Relaxed point defects in AgMg2AlTe4 (I-42m)

Each is one defect in a periodic cell, named by the atoms that it adds and removes. Nearby atoms may have rearranged, and its site needn't be the most stable one. Unless it was free, the lattice is the bulk crystal's, which may come from another functional.

One interstitial Zn atom (Ag16Al16Mg32Te64Zn, charge +2), relaxed in r2SCAN+rVV10:
129
Lattice="0 -12.8043 -12.4136 -12.8043 0 -12.4136 12.8043 0 -12.4136" pbc="T T T"
Te 1.523 -11.283 -32.535
Al 0.084 -12.72 -30.913
Te 4.892 -11.268 -29.554
Te 1.536 -7.915 -29.554
Te -1.538 -11.255 -29.517
Mg 3.24 -12.78 -27.919
Mg 0.023 -9.567 -27.92
Te -4.721 -11.15 -26.368
Te 1.687 -11.118 -26.332
Te 8.115 -11.131 -26.324
Te 4.74 -8.068 -26.344
Te -1.685 -8.049 -26.31
Te 1.675 -4.702 -26.321
Ag 6.287 -12.642 -24.915
Al -3.194 -9.648 -24.864
Al 3.216 -9.59 -24.855
Ag 0.151 -6.524 -24.913
Te -8.079 -11.128 -23.352
Te -1.675 -11.139 -23.35
Te 11.18 -11.055 -23.391
Te -4.761 -8.133 -23.4
Te 1.747 -1.637 -23.389
Te 4.707 -11.082 -23.284
Te 1.72 -8.101 -23.286
Te 8.094 -8.05 -23.348
Te -1.695 -4.673 -23.255
Te 4.755 -4.716 -23.346
Mg -3.205 -6.599 -21.772
Mg -9.566 -12.792 -21.718
Mg 3.167 -12.798 -21.737
Mg 9.646 -12.581 -21.736
Mg -6.407 -9.636 -21.736
Mg 0.009 -9.645 -21.737
Mg 6.417 -9.543 -21.73
Mg 3.266 -6.4 -21.729
Mg 0.23 -3.184 -21.736
Zn -3.165 -3.168 -21.57
Te -4.943 -4.945 -20.278
Te -1.419 -1.432 -20.246
Te -4.868 -11.282 -20.137
Te 1.532 -11.276 -20.109
Te 7.921 -11.231 -20.106
Te -1.495 -7.951 -20.123
Te -7.904 -7.905 -20.144
Te 4.897 -7.916 -20.091
Te 11.287 -7.909 -20.126
Te 1.584 -4.896 -20.097
Te 7.941 -4.864 -20.121
Te 4.895 -1.52 -20.123
Ag -3.188 -3.191 -18.903
Al -6.39 -12.794 -18.635
Ag -9.587 -9.588 -18.614
Ag -3.195 -9.627 -18.629
Ag 3.208 -9.6 -18.609
Ag 9.616 -9.555 -18.606
Al 0.002 -6.394 -18.634
Al 6.426 -6.378 -18.62
Ag 3.247 -3.184 -18.598
Al -6.452 -6.452 -18.548
Te -1.568 -4.817 -17.238
Te -4.814 -1.573 -17.237
Te -1.512 -11.279 -17.137
Te 4.901 -11.296 -17.144
Te -4.848 -7.926 -17.137
Te 1.515 -7.91 -17.139
Te 7.931 -7.908 -17.111
Te 4.898 -4.872 -17.111
Te 11.294 -4.871 -17.14
Te -7.926 -4.848 -17.137
Te 1.548 -1.534 -17.099
Te 7.936 -1.513 -17.139
Mg -3.192 -12.796 -15.554
Mg -3.184 -6.354 -15.556
Mg -6.352 -3.187 -15.554
Mg -6.393 -9.604 -15.526
Mg 0.004 -9.6 -15.535
Mg 6.407 -9.605 -15.537
Mg -9.601 -6.398 -15.527
Mg 3.204 -6.398 -15.535
Mg 9.624 -6.389 -15.546
Mg -0.039 -3.211 -15.541
Mg 6.42 -3.182 -15.542
Mg -3.211 -0.04 -15.542
Te -1.668 -8.042 -13.962
Te 1.663 -4.716 -13.956
Te -8.043 -1.674 -13.959
Te 1.693 -11.117 -13.946
Te 4.719 -8.09 -13.946
Te -4.715 -4.718 -13.939
Te 8.082 -4.728 -13.913
Te -1.675 -1.675 -13.931
Te 4.763 -1.679 -13.895
Te 11.168 -1.648 -13.926
Al 3.164 -3.189 -12.452
Al 9.63 -3.186 -12.528
Ag 0.038 -12.772 -12.419
Al 3.205 -9.602 -12.433
Al -3.189 -9.539 -12.448
Ag -6.386 -6.387 -12.434
Ag 0.002 -6.387 -12.42
Ag 6.386 -6.423 -12.447
Al -9.54 -3.198 -12.447
Al -3.197 -3.198 -12.433
Ag -6.392 -0.004 -12.415
Ag -0.001 -0.001 -12.431
Te 4.678 -4.76 -10.991
Te 1.682 -8.074 -10.942
Te -1.675 -4.718 -10.938
Te -4.718 -1.678 -10.936
Te 1.67 -1.673 -10.938
Te 8.15 -1.695 -10.845
Mg 6.221 -3.204 -9.371
Mg 0.021 -9.56 -9.305
Mg -3.189 -6.378 -9.317
Mg 3.177 -6.404 -9.325
Mg -6.379 -3.191 -9.316
Mg -0.007 -3.199 -9.329
Mg -3.198 -0.013 -9.326
Te 1.526 -4.869 -7.727
Te -1.521 -1.525 -7.72
Te 4.865 -1.502 -7.718
Al 0.013 -6.391 -6.224
Ag -3.191 -3.191 -6.206
Ag 3.185 -3.195 -6.224
Al -0.002 -0.006 -6.226
Al 6.42 -0.003 -6.227
Te 1.533 -1.518 -4.727
Mg 0.019 -3.2 -3.145
Mg 3.211 0 -3.124

One interstitial Zn atom (Ag16Al16Mg32Te64Zn), relaxed in r2SCAN+rVV10:
129
Lattice="0 -12.8043 -12.4136 -12.8043 0 -12.4136 12.8043 0 -12.4136" pbc="T T T"
Te 1.53 -11.272 -32.547
Al 0.005 -12.796 -31.055
Ag -3.189 -9.595 -31.016
Te 4.877 -11.278 -29.551
Te 1.523 -7.922 -29.551
Te -1.514 -11.279 -29.546
Mg -6.39 -9.645 -27.977
Mg -3.172 -6.435 -27.988
Mg -3.19 -12.8 -27.943
Mg 3.203 -12.798 -27.942
Mg 0.005 -9.601 -27.943
Mg 6.387 -9.619 -27.915
Mg 3.187 -6.414 -27.916
Te -4.723 -11.136 -26.34
Te 1.678 -11.126 -26.336
Te 8.102 -11.119 -26.345
Te -1.668 -8.075 -26.334
Te 4.719 -8.084 -26.312
Te 1.683 -4.703 -26.343
Al -3.191 -9.618 -24.858
Ag 0.002 -12.797 -24.818
Ag 6.379 -12.738 -24.849
Al 3.193 -9.608 -24.826
Ag 0.06 -6.421 -24.846
Ag 6.398 -6.4 -24.8
Al -3.298 -3.289 -24.671
Te -4.732 -8.083 -23.378
Zn -5.009 -5.003 -23.435
Te -8.074 -11.106 -23.337
Te -1.676 -11.123 -23.337
Te 4.707 -11.124 -23.319
Te 11.156 -11.1 -23.345
Te 1.678 -8.093 -23.319
Te 8.084 -8.083 -23.334
Te -1.54 -4.718 -23.318
Te 4.717 -4.716 -23.331
Te 1.698 -1.644 -23.346
Mg -9.586 -12.791 -21.73
Mg 9.643 -12.738 -21.707
Mg -6.408 -9.579 -21.722
Mg -0.018 -9.594 -21.713
Mg 6.407 -9.609 -21.731
Mg -9.585 -6.408 -21.719
Mg 3.194 -6.395 -21.729
Mg -3.211 -6.292 -21.722
Mg -6.295 -3.207 -21.718
Mg 0.063 -3.157 -21.705
Te -4.873 -11.262 -20.139
Te 1.518 -11.283 -20.129
Te 7.919 -11.27 -20.105
Te -7.903 -7.901 -20.104
Te -1.569 -7.917 -20.137
Te 4.872 -7.931 -20.138
Te 11.285 -7.917 -20.126
Te 1.529 -4.883 -20.106
Te 7.927 -4.876 -20.127
Te -1.524 -1.518 -20.115
Te 4.884 -1.518 -20.125
Te -4.845 -4.845 -19.958
Al 6.396 -6.406 -18.651
Al -6.393 -12.786 -18.642
Ag -9.599 -9.591 -18.62
Ag -3.204 -9.604 -18.585
Ag 3.195 -9.599 -18.611
Al -6.396 -6.39 -18.56
Al -0.021 -6.416 -18.648
Ag -9.611 -3.191 -18.588
Ag 3.202 -3.186 -18.602
Ag 9.599 -3.2 -18.601
Ag -3.152 -3.141 -18.489
Te -1.534 -11.301 -17.122
Te 4.861 -11.301 -17.149
Te -4.888 -7.946 -17.09
Te 1.496 -7.939 -17.145
Te 7.91 -7.931 -17.143
Te -7.951 -4.878 -17.094
Te -1.5 -4.896 -17.101
Te 4.872 -4.89 -17.145
Te 11.298 -4.873 -17.138
Te -4.906 -1.494 -17.098
Te 1.521 -1.51 -17.131
Te 7.927 -1.502 -17.138
Mg 3.157 -6.385 -15.565
Mg 6.365 -3.168 -15.575
Mg -0.012 -9.618 -15.525
Mg -3.205 -6.405 -15.513
Mg -6.41 -3.203 -15.512
Mg 0.003 -3.187 -15.527
Mg 12.764 -3.176 -15.486
Mg 9.627 -0.039 -15.487
Te 4.624 -8.175 -14.033
Te 8.073 -4.725 -14.03
Te 1.639 -11.165 -13.914
Te -1.668 -8.074 -13.917
Te -4.73 -4.727 -13.912
Te 1.667 -4.722 -13.925
Te 11.045 -1.757 -13.856
Te -8.08 -1.666 -13.916
Te -1.675 -1.672 -13.919
Te 4.728 -1.667 -13.919
Ag 6.275 -6.516 -12.627
Al -3.193 -9.596 -12.423
Al 3.156 -9.642 -12.423
Ag -0.007 -6.396 -12.395
Al -9.602 -3.19 -12.422
Al -3.203 -3.197 -12.431
Al 3.184 -3.189 -12.443
Ag 12.741 -0.056 -12.437
Ag -6.407 0 -12.395
Te 4.714 -4.728 -10.956
Te 1.691 -8.068 -10.925
Te -1.684 -4.715 -10.922
Te -4.722 -1.679 -10.924
Te 1.681 -1.674 -10.923
Te 8.075 -1.532 -10.905
Mg 0.013 -9.583 -9.317
Mg -3.2 -6.401 -9.318
Mg -6.403 -3.199 -9.316
Mg 0.001 -3.198 -9.32
Mg -3.201 0.001 -9.32
Mg 3.206 -0.014 -9.299
Te 1.54 -4.869 -7.723
Te 4.885 -1.565 -7.726
Te -1.527 -1.526 -7.716
Al 0.014 -6.389 -6.228
Al -0.006 -0.001 -6.218
Al 6.384 -0.016 -6.235
Te 1.498 -1.528 -4.707
Mg 3.187 -0.008 -3.113

One interstitial Zn atom (Ag16Al16Mg32Te64Zn, charge +1, atomic moments summing to 0.6 μB), relaxed in r2SCAN+rVV10:
129
Lattice="0 -12.8043 -12.4136 -12.8043 0 -12.4136 12.8043 0 -12.4136" pbc="T T T"
Te 1.514 -11.291 -32.539
Ag -3.213 -9.597 -31.004
Ag 3.134 -9.67 -30.945
Te -1.525 -11.284 -29.536
Te 4.901 -11.281 -29.533
Te 1.522 -7.904 -29.532
Mg -9.602 -12.803 -27.911
Mg 3.19 -12.786 -27.947
Mg -6.4 -9.59 -27.904
Mg 0.016 -9.615 -27.945
Mg 6.397 -9.613 -27.895
Mg -3.223 -6.408 -27.899
Mg 3.189 -6.407 -27.894
Mg -0.002 -3.206 -27.913
Te -4.725 -11.168 -26.338
Te 1.678 -11.126 -26.323
Te 8.083 -11.13 -26.308
Te -1.646 -8.086 -26.333
Te 4.724 -8.08 -26.308
Te 1.673 -4.725 -26.304
Al -3.097 -9.717 -24.909
Ag 6.393 -12.787 -24.802
Al -9.6 -9.601 -24.816
Al 3.197 -9.606 -24.818
Al 9.601 -9.601 -24.812
Ag 0.012 -6.41 -24.795
Ag 6.399 -6.404 -24.796
Al -3.21 -3.214 -24.819
Al 3.201 -3.205 -24.81
Ag -0.006 -0.006 -24.805
Ag -6.412 -6.415 -24.643
Te -1.644 -11.166 -23.299
Te -8.089 -11.138 -23.315
Te 4.72 -11.12 -23.313
Te 11.126 -11.125 -23.322
Te -4.623 -8.198 -23.309
Te 1.685 -8.084 -23.312
Te 8.079 -8.081 -23.315
Te -1.674 -4.723 -23.316
Te 4.723 -4.726 -23.314
Te 1.676 -1.681 -23.319
Zn -6.415 -6.417 -21.923
Mg 3.195 -12.783 -21.709
Mg 9.603 -12.787 -21.712
Mg -6.386 -9.702 -21.698
Mg 0.022 -9.611 -21.708
Mg 6.4 -9.595 -21.711
Mg 12.786 -9.602 -21.708
Mg -3.116 -6.431 -21.706
Mg 3.209 -6.406 -21.709
Mg 9.593 -6.402 -21.709
Mg 0.014 -3.206 -21.71
Mg 6.403 -3.212 -21.709
Mg 3.2 -0.023 -21.705
Te -4.857 -11.312 -20.075
Te 1.527 -11.278 -20.087
Te 7.923 -11.273 -20.106
Te -1.501 -7.953 -20.079
Te -7.943 -7.942 -20.076
Te 4.879 -7.927 -20.102
Te 11.268 -7.926 -20.102
Te -4.874 -4.874 -20.089
Te 1.53 -4.884 -20.104
Te 7.922 -4.883 -20.101
Te -1.52 -1.52 -20.129
Te 4.879 -1.54 -20.1
Al 6.396 -12.777 -18.605
Ag -3.188 -9.622 -18.581
Ag 3.208 -9.597 -18.588
Al 0.026 -6.411 -18.602
Al 6.4 -6.404 -18.606
Al 12.772 -6.398 -18.602
Ag 3.203 -3.214 -18.589
Ag 9.591 -3.215 -18.586
Al -0.004 -0.004 -18.615
Al 6.406 -0.037 -18.598
Al -6.406 -6.403 -18.513
Ag -3.149 -3.147 -18.545
Te -1.517 -11.291 -17.092
Te 4.88 -11.27 -17.091
Te -4.866 -7.941 -17.092
Te 1.536 -7.926 -17.089
Te 7.921 -7.924 -17.103
Te -7.944 -4.863 -17.092
Te -1.531 -4.903 -17.125
Te 4.88 -4.884 -17.103
Te 11.263 -4.884 -17.087
Te -4.904 -1.531 -17.124
Te 1.519 -1.524 -17.121
Te 7.922 -1.545 -17.084
Mg 0.002 -9.602 -15.496
Mg -3.193 -6.4 -15.482
Mg 3.218 -6.403 -15.489
Mg -6.401 -3.192 -15.481
Mg -0.023 -3.197 -15.534
Mg 6.398 -3.227 -15.483
Mg -3.195 -0.024 -15.535
Mg 9.6 -0.006 -15.497
Te 1.681 -11.125 -13.891
Te -1.674 -8.08 -13.892
Te 4.754 -8.055 -13.851
Te -4.729 -4.729 -13.896
Te 1.642 -4.723 -13.925
Te -8.084 -1.676 -13.89
Te -1.684 -1.685 -13.912
Te 11.118 -1.691 -13.895
Te 4.72 -1.644 -13.925
Te 8.042 -4.767 -13.844
Al 3.09 -3.093 -12.497
Ag -0.015 -6.395 -12.382
Al -3.203 -3.203 -12.405
Ag -6.4 -0.016 -12.38
Ag -0.005 -0.004 -12.431
Te 1.669 -8.086 -10.905
Te -1.688 -4.722 -10.899
Te 4.613 -4.618 -10.901
Te -4.723 -1.688 -10.899
Te 8.086 -1.668 -10.912
Te 1.64 -1.642 -10.887
Mg 3.111 -6.382 -9.292
Mg -0.024 -3.198 -9.295
Mg 6.382 -3.111 -9.3
Mg -3.197 -0.028 -9.293
Te 1.497 -4.859 -7.666
Te -1.531 -1.535 -7.671
Te 4.858 -1.502 -7.67
Ag 3.184 -3.184 -6.175
Al -0.002 -0.002 -6.19
Te 1.516 -1.518 -4.681

One interstitial Ni atom (Ag6Al6Mg12NiTe24, charge +2, atomic moments summing to 1.7 μB), relaxed in r2SCAN+rVV10:
49
Lattice="3.2011 -9.6032 -6.2068 3.2011 9.6032 -6.2068 9.6032 -3.2011 6.2068" pbc="T T T"
Ag 6.413 -0.024 -12.374
Mg 6.427 -3.216 -9.354
Mg 9.507 0.009 -9.314
Te 7.973 -4.913 -7.781
Te 4.897 -1.535 -7.774
Te 11.405 -1.433 -7.799
Te 7.935 1.55 -7.702
Te 4.917 4.88 -7.714
Al 6.398 -6.377 -6.317
Ag 3.224 -3.16 -6.251
Ag 9.595 -3.236 -6.254
Al 6.399 -0.007 -6.259
Ag 3.238 3.221 -6.215
Al 12.81 0.012 -6.046
Te 4.859 -4.9 -4.801
Te 11.324 -4.822 -4.768
Te 7.98 -1.514 -4.803
Te 4.873 1.483 -4.753
Te 7.947 -7.882 -4.662
Te 14.364 -1.531 -4.675
Te 11.254 1.548 -4.669
Te 7.927 4.847 -4.712
Te 4.922 7.898 -4.728
Ni 9.577 -9.597 -3.36
Mg 6.394 -3.17 -3.232
Mg 3.238 -0.083 -3.176
Mg 6.421 3.116 -3.155
Mg 3.235 -6.38 -3.1
Mg 9.631 -6.22 -3.115
Mg 12.799 -3.177 -3.079
Mg 9.56 0.001 -3.102
Mg 12.828 3.187 -3.08
Mg 9.616 6.21 -3.056
Te 11.026 -8.175 -1.61
Te 7.995 -4.685 -1.52
Te 4.795 -1.676 -1.507
Te 11.112 -1.629 -1.49
Te 1.743 1.561 -1.485
Te 8.037 1.625 -1.456
Te 11.17 4.667 -1.436
Al 9.611 -3.217 -0.098
Ag 6.408 -6.402 0.006
Al 3.253 -3.208 -0.029
Al 9.603 3.145 0.003
Ag 6.413 -0.05 0.114
Te 11.077 -4.757 1.431
Te 11.138 1.652 1.5
Te 8.097 -1.72 1.658
Mg 9.767 -0.036 3.158

One interstitial Ni atom (Ag6Al6Mg12NiTe24, charge +4, atomic moments summing to 3 μB), loosely relaxed in r2SCAN+rVV10:
49
Lattice="3.2011 -9.6032 -6.2068 3.2011 9.6032 -6.2068 9.6032 -3.2011 6.2068" pbc="T T T"
Mg 6.448 -3.262 -9.264
Mg 9.534 0.016 -9.336
Mg 6.393 3.231 -9.284
Te 7.988 -4.916 -7.68
Te 4.836 -1.592 -7.718
Te 11.237 -1.471 -7.706
Te 7.908 1.52 -7.668
Te 4.848 4.855 -7.666
Al 6.435 -6.431 -6.213
Ag 3.241 -3.247 -6.164
Ag 9.589 -3.138 -6.237
Al 6.365 -0.038 -6.241
Ag 3.22 3.188 -6.165
Ag 9.578 3.151 -6.162
Al 6.373 6.382 -6.183
Ag 3.221 -9.541 -6.142
Te 7.952 -7.979 -4.725
Te 4.91 -4.921 -4.714
Te 11.218 -4.776 -4.684
Te 7.873 -1.572 -4.722
Te 14.321 -1.472 -4.696
Te 4.823 1.443 -4.722
Te 11.284 1.534 -4.697
Te 7.925 4.858 -4.699
Te 4.821 7.893 -4.709
Mg 9.568 -0.035 -3.243
Mg 6.311 3.176 -3.208
Mg 9.594 -6.424 -3.127
Mg 6.373 -3.23 -3.077
Mg 12.873 -3.179 -3.131
Mg 3.219 -0.065 -3.051
Mg 9.489 6.422 -3.06
Mg 12.781 3.192 -3.041
Te 11.122 -8.043 -1.453
Te 8.04 -4.818 -1.481
Te 1.708 1.636 -1.478
Te 8.158 1.705 -1.465
Te 11.159 4.846 -1.492
Te 4.757 -1.708 -1.421
Te 11.03 -1.657 -1.416
Al 9.585 -9.587 -0.008
Al 9.615 -3.401 0.009
Ag 6.443 -0.003 0.001
Ni 9.534 -0.017 -0.032
Al 9.585 3.421 -0.002
Te 10.981 1.645 1.424
Te 11.157 -4.811 1.54
Te 8.176 -1.702 1.468
Mg 9.595 -0.005 3.259

One interstitial Ni atom (Ag6Al6Mg12NiTe24, charge -2), loosely relaxed in r2SCAN+rVV10:
49
Lattice="3.2011 -9.6032 -6.2068 3.2011 9.6032 -6.2068 9.6032 -3.2011 6.2068" pbc="T T T"
Mg 6.459 -3.175 -9.381
Te 4.965 4.984 -7.823
Te 7.954 -4.872 -7.749
Te 4.914 -1.542 -7.729
Te 11.334 -1.508 -7.725
Te 7.947 1.537 -7.696
Ag 3.324 3.24 -6.369
Ag 9.584 -3.128 -6.303
Al 6.47 -6.44 -6.238
Al 6.409 0.005 -6.215
Al 12.789 -0.025 -6.087
Te 4.92 -4.883 -4.767
Te 11.353 -4.691 -4.814
Te 4.879 1.55 -4.762
Te 4.915 8.007 -4.763
Te 14.4 -1.567 -4.693
Te 7.923 -1.524 -4.728
Te 7.966 4.971 -4.725
Te 7.948 -7.876 -4.608
Te 11.278 1.55 -4.648
Ni 10.598 -8.642 -3.943
Mg 9.814 -6.28 -3.199
Mg 6.433 3.245 -3.18
Mg 6.437 -9.602 -3.085
Mg 3.245 -6.392 -3.143
Mg 6.41 -3.208 -3.109
Mg 12.831 -3.194 -3.097
Mg 3.181 0.031 -3.147
Mg 9.583 0.02 -3.109
Te 8.142 1.786 -1.651
Te 1.683 1.735 -1.557
Te 11.026 -8.176 -1.483
Te 8.121 -4.721 -1.533
Te 4.768 -1.602 -1.534
Te 11.134 -1.647 -1.528
Te 11.061 4.627 -1.439
Ag 12.78 -6.459 -0.107
Ag 6.458 0.131 -0.094
Ag 6.431 -6.362 0.014
Al 3.246 -3.134 -0.03
Al 9.564 -3.117 -0.009
Al 8.672 2.276 0.968
Te 11.149 -4.691 1.405
Te 11.326 1.745 1.351
Te 8.08 -1.614 1.548
Mg 9.735 0.209 2.98
Mg 9.555 -6.216 3.121
Mg 6.57 -3.251 3.191
Ag 9.571 -3.237 5.971

One interstitial Ni atom (Ag6Al6Mg12NiTe24, charge -4), loosely relaxed in r2SCAN+rVV10:
49
Lattice="3.2011 -9.6032 -6.2068 3.2011 9.6032 -6.2068 9.6032 -3.2011 6.2068" pbc="T T T"
Mg 6.558 -3.09 -9.266
Te 4.808 4.968 -7.801
Te 8.033 -4.838 -7.66
Te 11.431 -1.48 -7.742
Te 4.985 -1.428 -7.676
Te 8.052 1.623 -7.651
Al 6.439 -6.488 -6.319
Ag 9.71 -3.06 -6.215
Al 6.512 0.07 -6.166
Al 6.318 6.414 -6.227
Al 12.866 0.007 -6.074
Ag 3.405 -3.104 -6.049
Te 8.037 -8.014 -4.9
Te 5.024 -4.948 -4.721
Te 7.996 -1.466 -4.662
Te 14.466 -1.524 -4.651
Te 4.917 1.578 -4.731
Te 7.862 4.982 -4.71
Te 4.933 8.088 -4.741
Te 11.293 1.504 -4.638
Te 11.398 -4.536 -4.545
Mg 10.062 -6.696 -3.382
Mg 3.064 0.105 -3.218
Mg 6.553 -9.52 -3.101
Mg 3.255 -6.322 -3.066
Mg 6.576 -3.302 -3.108
Mg 6.452 3.218 -3.104
Mg 12.827 -2.892 -2.868
Mg 9.763 -0.054 -2.943
Te 8.329 -4.866 -1.766
Te 4.517 -1.884 -1.842
Te 1.561 1.839 -1.687
Te 8.12 1.701 -1.564
Te 11.019 -1.732 -1.28
Te 11.22 -8.015 -1.193
Te 10.933 4.621 -1.23
Ag 6.191 -0.236 -0.641
Ag 12.837 -0.027 -0.206
Ag 6.615 -6.148 0.058
Al 9.091 2.719 0.825
Al 8.478 -4.205 0.885
Ni 7.456 1.17 1.015
Te 7.89 -1.511 1.343
Te 11.132 -4.719 1.448
Te 11.444 1.707 1.586
Mg 9.236 0.443 2.771
Mg 9.401 -6.094 3.123
Mg 6.687 -3.292 3.09
Ag 9.587 -3.188 5.948

One interstitial Ni atom (Ag6Al6Mg12NiTe24, charge -3, atomic moments summing to 0.4 μB), loosely relaxed in r2SCAN+rVV10:
49
Lattice="3.2011 -9.6032 -6.2068 3.2011 9.6032 -6.2068 9.6032 -3.2011 6.2068" pbc="T T T"
Mg 6.467 -3.182 -9.402
Te 7.942 -4.872 -7.766
Te 4.918 -1.54 -7.757
Te 4.963 4.977 -7.776
Te 11.32 -1.519 -7.661
Te 7.95 1.541 -7.695
Ag 3.303 3.223 -6.371
Ag 9.559 -3.151 -6.284
Al 6.466 -6.435 -6.188
Al 6.4 0.002 -6.224
Al 12.801 -0.01 -6.073
Te 4.882 -4.845 -4.769
Te 11.363 -4.693 -4.819
Te 4.869 1.534 -4.76
Te 4.926 8.029 -4.755
Te 14.422 -1.56 -4.689
Te 7.899 -1.526 -4.722
Te 7.979 4.962 -4.714
Te 7.984 -7.934 -4.622
Te 11.278 1.556 -4.632
Ni 10.556 -8.65 -3.946
Mg 9.802 -6.287 -3.211
Mg 3.162 -0.001 -3.154
Mg 6.418 3.244 -3.182
Mg 6.474 -9.603 -3.065
Mg 3.247 -6.363 -3.135
Mg 6.396 -3.223 -3.097
Mg 12.823 -3.174 -3.109
Mg 9.591 -0.004 -3.107
Te 8.178 1.817 -1.672
Te 8.141 -4.714 -1.553
Te 1.694 1.758 -1.596
Te 11.024 -8.17 -1.49
Te 11.131 -1.665 -1.535
Te 4.766 -1.602 -1.525
Te 11.093 4.647 -1.452
Ag 6.462 0.183 -0.17
Ag 12.804 -6.484 -0.131
Ag 6.461 -6.347 -0.004
Al 3.258 -3.129 -0.007
Al 9.571 -3.126 0.09
Al 8.651 2.261 0.986
Te 11.314 1.739 1.347
Te 11.223 -4.783 1.392
Te 7.957 -1.553 1.524
Mg 9.693 0.186 2.95
Mg 9.591 -6.22 3.118
Mg 6.565 -3.219 3.206
Ag 9.6 -3.206 5.958

One interstitial Ni atom (Ag6Al6Mg12NiTe24, charge -1, atomic moments summing to 0.7 μB), relaxed in r2SCAN+rVV10:
49
Lattice="3.2011 -9.6032 -6.2068 3.2011 9.6032 -6.2068 9.6032 -3.2011 6.2068" pbc="T T T"
Mg 6.44 -3.16 -9.38
Te 7.947 -4.855 -7.757
Te 11.342 -1.501 -7.758
Te 4.94 4.973 -7.802
Te 4.926 -1.496 -7.749
Te 7.959 1.561 -7.722
Al 6.456 -6.404 -6.258
Ag 3.242 -3.178 -6.272
Ag 9.595 -3.13 -6.303
Ag 3.306 3.23 -6.348
Al 6.432 0.034 -6.229
Al 12.798 -0.001 -6.166
Ag 9.615 3.224 -6.169
Te 4.917 -4.874 -4.761
Te 11.311 -4.748 -4.786
Te 4.903 1.566 -4.757
Te 4.904 7.994 -4.769
Te 7.949 -1.496 -4.738
Te 14.394 -1.524 -4.749
Te 11.329 1.568 -4.685
Te 7.967 4.963 -4.706
Te 7.96 -7.863 -4.636
Ni 10.548 -8.702 -3.942
Mg 3.214 0.032 -3.161
Mg 6.423 -9.603 -3.108
Mg 3.223 -6.378 -3.141
Mg 9.712 -6.243 -3.142
Mg 6.418 -3.178 -3.133
Mg 12.847 -3.181 -3.147
Mg 9.624 0.042 -3.126
Mg 6.44 3.247 -3.148
Te 11.158 -1.644 -1.556
Te 8.106 1.725 -1.592
Te 11.1 -8.101 -1.519
Te 8.072 -4.69 -1.498
Te 4.753 -1.628 -1.536
Te 1.708 1.674 -1.512
Te 11.022 4.597 -1.436
Ag 6.423 0.065 -0.067
Al 3.238 -3.158 -0.021
Al 9.611 -3.126 -0.047
Al 8.688 2.279 0.964
Te 11.147 -4.684 1.418
Te 11.272 1.708 1.398
Te 8.118 -1.62 1.537
Mg 9.773 0.107 3.042
Mg 9.56 -6.211 3.142
Mg 6.572 -3.262 3.184
Ag 9.531 -3.275 5.981

One interstitial Ni atom (Ag6Al6Mg12NiTe24, charge +1, atomic moments summing to 0.9 μB), loosely relaxed in r2SCAN+rVV10:
49
Lattice="3.2011 -9.6032 -6.2068 3.2011 9.6032 -6.2068 9.6032 -3.2011 6.2068" pbc="T T T"
Mg 6.392 -3.288 -9.31
Mg 9.56 -0.023 -9.314
Te 7.928 -4.903 -7.706
Te 4.886 -1.568 -7.729
Te 11.306 -1.509 -7.747
Te 7.935 1.541 -7.709
Te 4.89 4.89 -7.715
Ag 9.602 -3.161 -6.27
Al 6.397 -6.374 -6.164
Ag 3.215 -3.18 -6.173
Ag 15.977 -3.177 -6.167
Al 6.396 0.008 -6.25
Te 7.906 -1.52 -4.754
Te 4.844 1.532 -4.77
Te 11.269 1.586 -4.759
Te 11.244 -4.877 -4.748
Te 4.888 -4.841 -4.674
Te 14.307 -1.481 -4.704
Te 7.941 4.918 -4.733
Te 4.818 7.893 -4.694
Te 7.89 -7.889 -4.64
Mg 12.893 -3.302 -3.192
Mg 9.546 0.085 -3.23
Mg 6.37 3.232 -3.183
Mg 3.218 -6.395 -3.104
Mg 9.585 -6.357 -3.078
Mg 6.404 -3.147 -3.082
Mg 3.208 0.047 -3.095
Mg 9.614 6.362 -3.073
Te 11.139 -1.645 -1.695
Te 8.018 1.686 -1.572
Te 11.106 -8.01 -1.453
Te 8.127 -4.615 -1.48
Te 4.701 -1.647 -1.49
Te 11.147 4.709 -1.48
Te 1.687 1.671 -1.441
Ag 6.413 -6.326 -0.063
Ag 12.782 0.015 -0.102
Al 9.52 3.208 -0.073
Al 9.581 -9.577 -0.007
Al 3.184 -3.169 0.007
Ag 6.288 0.114 -0.037
Al 9.666 -3.156 0.063
Ni 10.278 -0.794 0.496
Te 11.009 1.583 1.448
Te 11.144 -4.703 1.536
Te 8.032 -1.546 1.476
Mg 9.604 -6.411 3.096
Mg 9.54 -0.027 3.288

One interstitial Ni atom (Ag6Al6Mg12NiTe24, charge +3, atomic moments summing to 2.3 μB), relaxed in r2SCAN+rVV10:
49
Lattice="3.2011 -9.6032 -6.2068 3.2011 9.6032 -6.2068 9.6032 -3.2011 6.2068" pbc="T T T"
Mg 6.483 -3.205 -9.243
Te 7.981 -4.907 -7.674
Te 4.832 -1.564 -7.721
Te 11.252 -1.452 -7.715
Te 7.912 1.523 -7.705
Te 4.851 4.86 -7.65
Al 6.388 -0.023 -6.257
Ag 3.238 -9.523 -6.169
Al 6.41 -6.411 -6.2
Ag 3.231 -3.257 -6.193
Ag 9.594 -3.118 -6.246
Ag 3.193 3.188 -6.175
Ag 9.573 3.152 -6.184
Al 6.394 6.38 -6.171
Te 7.944 -7.957 -4.738
Te 4.892 -4.901 -4.697
Te 11.24 -4.77 -4.698
Te 7.875 -1.549 -4.722
Te 14.344 -1.447 -4.724
Te 4.844 1.467 -4.727
Te 11.295 1.546 -4.691
Te 7.952 4.859 -4.685
Te 4.837 7.911 -4.719
Mg 9.597 -0.027 -3.251
Mg 9.6 -6.418 -3.156
Mg 12.912 -3.168 -3.165
Mg 6.334 3.187 -3.185
Mg 6.349 -9.579 -3.14
Mg 3.205 -6.371 -3.074
Mg 6.393 -3.235 -3.091
Mg 3.231 -0.054 -3.063
Mg 9.507 6.463 -3.083
Mg 12.801 3.183 -3.05
Te 11.124 -8.034 -1.511
Te 8.051 -4.813 -1.511
Te 4.753 -1.723 -1.452
Te 1.714 1.667 -1.511
Te 11.177 4.871 -1.539
Te 11.042 -1.686 -1.432
Te 8.194 1.682 -1.441
Al 9.601 -9.555 -0.022
Al 9.622 -3.429 0.005
Ag 6.408 0.002 -0.026
Ni 9.628 0.002 -0.025
Al 9.605 3.457 -0.039
Te 8.201 -1.664 1.412
Te 11.005 1.705 1.414
Te 11.176 -4.806 1.547
Mg 9.608 0.008 3.221
